Relaxed structures from a DFT study of the aqueous equilibrium [Bi(NH3)5(H2O)3]³⁺ + NH3 ⇌ [Bi(NH3)6(H2O)2]³⁺ + H2O

They can include metastable forms and fragments. Learned potentials proposed many of the starting structures.

A dissolved species (1 Bi, 20 H, 6 N and 1 O atoms, charge +3, singlet), relaxed in B3LYP-D4 in a continuum of water:
28
pbc="F F F"
Bi 0.078 0.072 -0.111
N 0.146 -2.293 0.673
H 0.349 -2.375 1.673
H -0.729 -2.794 0.497
H 0.887 -2.795 0.174
N 2.512 -0.114 0.846
H 3.123 -0.583 0.172
H 2.904 0.816 1.012
H 2.575 -0.633 1.726
N -2.372 -0.332 0.021
H -2.799 0.09 0.851
H -2.61 -1.328 0.029
H -2.829 0.081 -0.797
N -0.901 2.482 -0.147
H -1.275 2.698 -1.075
H -1.654 2.637 0.529
H -0.169 3.169 0.05
N -0.251 0.507 2.316
H 0.012 -0.294 2.898
H -1.217 0.75 2.551
H 0.336 1.295 2.606
N -0.406 -1.229 -2.322
H -0.813 -0.602 -3.021
H 0.464 -1.596 -2.718
H -1.047 -2.018 -2.21
O 1.505 1.401 -2.063
H 2.184 0.834 -2.461
H 1.997 2.154 -1.7

A dissolved species (1 Bi, 18 H and 6 N atoms, charge +3, singlet), relaxed in B3LYP-D4 in a continuum of water:
25
pbc="F F F"
Bi -0.29 -0.142 0.43
N 0.762 1.99 -0.128
H 1.781 1.925 -0.208
H 0.412 2.394 -1.002
H 0.559 2.662 0.619
N 1.372 0.256 2.429
H 2.294 0.609 2.156
H 1.523 -0.616 2.944
H 0.975 0.929 3.09
N -2.328 1.505 0.28
H -2.376 2.09 1.118
H -2.309 2.134 -0.528
H -3.204 0.978 0.232
N -0.886 -2.645 -0.1
H -0.46 -3.016 -0.954
H -0.592 -3.249 0.672
H -1.899 -2.754 -0.196
N -0.83 -0.122 -1.95
H -1.807 -0.41 -2.069
H -0.256 -0.772 -2.495
H -0.734 0.804 -2.379
N 1.828 -1.025 -0.405
H 1.764 -1.387 -1.361
H 2.584 -0.334 -0.389
H 2.118 -1.804 0.194

A dissolved species (1 Bi, 20 H, 6 N and 1 O atoms, charge +3, singlet), relaxed in B3LYP-D4 in a continuum of water:
28
pbc="F F F"
Bi -0.189 -0.015 -0.254
N -2.506 0.696 0.921
H -2.647 1.708 0.9
H -3.297 0.275 0.427
H -2.579 0.404 1.9
N 1.798 1.05 -1.473
H 2.526 0.38 -1.735
H 2.246 1.783 -0.915
H 1.465 1.489 -2.335
N 0.17 -1.839 -2.077
H -0.517 -1.715 -2.825
H 1.097 -1.785 -2.507
H 0.057 -2.792 -1.719
N -1.079 -2.02 0.996
H -0.541 -2.876 0.839
H -1.1 -1.853 2.007
H -2.042 -2.208 0.702
N 0.47 1.377 1.685
H -0.057 2.255 1.677
H 0.266 0.905 2.571
H 1.466 1.615 1.683
N 1.773 -1.16 0.664
H 2.001 -2.005 0.132
H 2.606 -0.566 0.658
H 1.618 -1.449 1.635
O -0.895 2.437 -1.348
H -1.79 2.735 -1.123
H -0.32 3.174 -1.086

A dissolved species (1 Bi, 18 H and 6 N atoms, charge +3, singlet), relaxed in B3LYP-D4 in a continuum of water:
25
pbc="F F F"
Bi 0.441 -0.395 0.383
N -0.229 -1.792 -1.641
H 0.191 -2.722 -1.548
H 0.085 -1.411 -2.538
H -1.241 -1.928 -1.712
N -1.475 -2.033 1.081
H -2.389 -1.777 0.698
H -1.575 -2.065 2.099
H -1.274 -2.986 0.769
N -1.089 0.785 2.047
H -0.99 1.804 2.064
H -2.08 0.584 1.885
H -0.867 0.448 2.988
N -0.882 1.031 -0.925
H -1.851 0.693 -0.942
H -0.555 1.074 -1.896
H -0.896 1.989 -0.558
N 2.208 0.073 -1.437
H 3.097 0.341 -1.007
H 1.948 0.828 -2.079
H 2.394 -0.755 -2.01
N 1.618 1.813 0.997
H 1.443 2.077 1.97
H 1.338 2.609 0.416
H 2.632 1.713 0.895

A dissolved species with 12 outer waters (1 Bi, 44 H, 6 N and 13 O atoms, charge +3, singlet), relaxed in B3LYP-D4 in a continuum of water:
64
pbc="F F F"
Bi 0.874 0.183 0.02
N 0.863 -2.296 0.251
H 0.69 -2.624 1.206
H 0.147 -2.722 -0.34
H 1.768 -2.666 -0.05
N 3.147 -0.281 1.291
H 3.785 -0.616 0.562
H 3.553 0.563 1.701
H 3.105 -0.99 2.027
N -1.482 -0.104 -0.422
H -2.057 0.249 0.343
H -1.75 -1.085 -0.575
H -1.704 0.45 -1.255
N 0.125 2.537 0.87
H -0.136 3.131 0.081
H -0.665 2.525 1.518
H 0.908 2.992 1.344
N 0.115 -0.056 2.334
H 0.059 -1.026 2.666
H -0.821 0.362 2.438
H 0.755 0.451 2.949
N 0.675 -0.837 -2.445
H 0.345 -0.119 -3.094
H 1.586 -1.148 -2.787
H 0.035 -1.631 -2.522
O 1.356 2.165 -1.897
H 2.07 1.744 -2.444
H 1.767 2.96 -1.485
O -3.919 1.994 4.54
H -3.294 2.286 5.223
H -4.44 1.298 4.972
O 3.359 0.935 -3.245
H 3.615 0.171 -2.682
H 2.992 0.544 -4.07
O -1.206 -4.898 1.002
H -0.377 -5.172 0.583
H -0.935 -4.301 1.74
O 4.093 -1.178 -1.531
H 3.49 -1.935 -1.6
H 4.962 -1.54 -1.767
O -2.679 1.095 2.23
H -3.119 1.427 3.046
H -2.864 1.76 1.528
O 2.527 4.388 -0.726
H 2.858 4.181 0.163
H 1.889 5.105 -0.582
O -2.999 2.876 0.083
H -3.902 2.906 -0.266
H -2.429 2.711 -0.704
O -2.531 -2.877 -0.305
H -3.265 -3.223 -0.835
H -2.066 -3.67 0.061
O 2.222 -0.04 -5.596
H 1.428 -0.556 -5.385
H 2.78 -0.65 -6.103
O -3.027 -1.731 2.226
H -2.95 -0.754 2.179
H -2.981 -2.048 1.297
O -0.696 -2.96 2.909
H -1.567 -2.5 2.775
H -0.686 -3.24 3.837
O -1.383 2.338 -2.166
H -1.618 2.832 -2.965
H -0.396 2.316 -2.149

A dissolved species with 12 outer waters (1 Bi, 42 H, 6 N and 12 O atoms, charge +3, singlet), relaxed in B3LYP-D4 in a continuum of water:
61
pbc="F F F"
Bi -1.739 -0.165 1.667
N -0.494 1.713 0.882
H 0.5 1.496 0.716
H -0.894 2.118 0.022
H -0.545 2.427 1.622
N 0.156 0.094 3.466
H 0.842 0.818 3.242
H 0.673 -0.786 3.591
H -0.259 0.342 4.367
N -3.386 1.892 1.891
H -2.899 2.595 2.456
H -3.645 2.332 1.005
H -4.252 1.644 2.374
N -2.672 -2.656 1.278
H -2.888 -2.887 0.305
H -1.95 -3.312 1.594
H -3.518 -2.832 1.825
N -2.641 -0.056 -0.587
H -3.582 -0.455 -0.607
H -2.055 -0.57 -1.258
H -2.692 0.915 -0.921
N 0.061 -1.335 0.573
H -0.039 -1.312 -0.449
H 0.966 -0.923 0.804
H 0.073 -2.315 0.885
O 1.801 -2.474 3.387
H 2.324 -2.846 4.112
H 2.459 -2.062 2.764
O -0.33 -0.933 -2.39
H -0.453 -1.635 -3.047
H -0.418 -0.078 -2.888
O -0.375 1.514 -3.554
H -0.708 1.619 -4.477
H 0.59 1.727 -3.577
O 3.518 -1.288 1.664
H 3.611 -1.813 0.84
H 3.162 -0.424 1.354
O 0.024 -4.005 1.994
H 0.466 -4.783 1.624
H 0.711 -3.551 2.542
O -1.06 3.455 3.265
H -0.705 3.043 4.069
H -0.855 4.397 3.364
O 2.381 0.992 0.491
H 2.97 1.759 0.424
H 2.384 0.575 -0.409
O -1.322 1.833 -6.13
H -1.484 0.994 -6.591
H -2.174 2.296 -6.161
O -1.861 2.652 -1.579
H -1.318 2.332 -2.342
H -2.066 3.578 -1.77
O 2.363 1.844 -3.482
H 2.667 2.605 -2.964
H 2.53 1.06 -2.91
O 2.361 -0.383 -1.862
H 1.441 -0.679 -2.051
H 2.857 -1.191 -1.601
O 3.67 -2.619 -0.821
H 4.556 -2.845 -1.147
H 3.161 -3.443 -0.887

A dissolved species with 12 outer waters (1 Bi, 46 H, 6 N and 14 O atoms, charge +3, singlet), relaxed in B3LYP-D4 in a continuum of water:
67
pbc="F F F"
Bi 0.589 0.3 0.33
N 1.423 2.391 -0.503
H 1.314 2.461 -1.524
H 2.412 2.517 -0.277
H 0.889 3.163 -0.078
N 1.649 1.544 2.363
H 1.165 2.412 2.603
H 2.634 1.781 2.223
H 1.601 0.939 3.186
N -1.311 1.524 1.618
H -1.298 2.522 1.378
H -2.228 1.152 1.362
H -1.217 1.431 2.63
N -1.215 1.097 -1.281
H -0.976 0.931 -2.257
H -2.116 0.634 -1.123
H -1.37 2.102 -1.185
N 3.056 -0.563 0.69
H 3.747 0.159 0.477
H 3.203 -0.86 1.658
H 3.266 -1.369 0.099
N 1.634 -0.319 -1.949
H 1.879 -1.312 -1.899
H 2.493 0.2 -2.146
H 1.013 -0.192 -2.753
O -0.493 -2.126 -0.567
O 0.134 -1.221 2.677
H 0.327 -2.642 -0.776
H -0.969 -2.009 -1.423
H -0.199 -0.653 3.41
H -0.6 -1.834 2.442
O -1.854 -2.775 1.612
H -1.954 -3.727 1.759
H -1.384 -2.668 0.739
O -0.648 0.389 4.786
H -0.228 1.263 4.82
H -1.593 0.567 4.913
O -4.054 -1.195 1.272
H -3.94 -0.437 1.865
H -3.281 -1.785 1.454
O 1.872 -3.331 -1.133
H 1.822 -4.14 -1.663
H 2.339 -3.592 -0.297
O -1.93 -1.648 -2.875
H -2.713 -1.272 -2.398
H -2.255 -2.439 -3.332
O -3.836 -0.475 -1.342
H -3.959 -0.746 -0.395
H -4.716 -0.236 -1.669
O 0.732 2.584 -3.473
H 0.358 1.759 -3.855
H 1.26 2.982 -4.181
O -1.11 4.312 -2.337
H -1.992 4.065 -2.654
H -0.489 3.689 -2.785
O -0.437 0.165 -4.362
H 0.04 -0.312 -5.058
H -0.991 -0.516 -3.91
O 3.11 -4.036 1.183
H 2.918 -3.417 1.933
H 4.075 -4.032 1.094
O 2.536 -2.307 3.217
H 1.621 -1.947 3.08
H 2.526 -2.725 4.09
O -0.717 4.282 0.386
H -0.918 4.343 -0.58
H -0.646 5.199 0.689
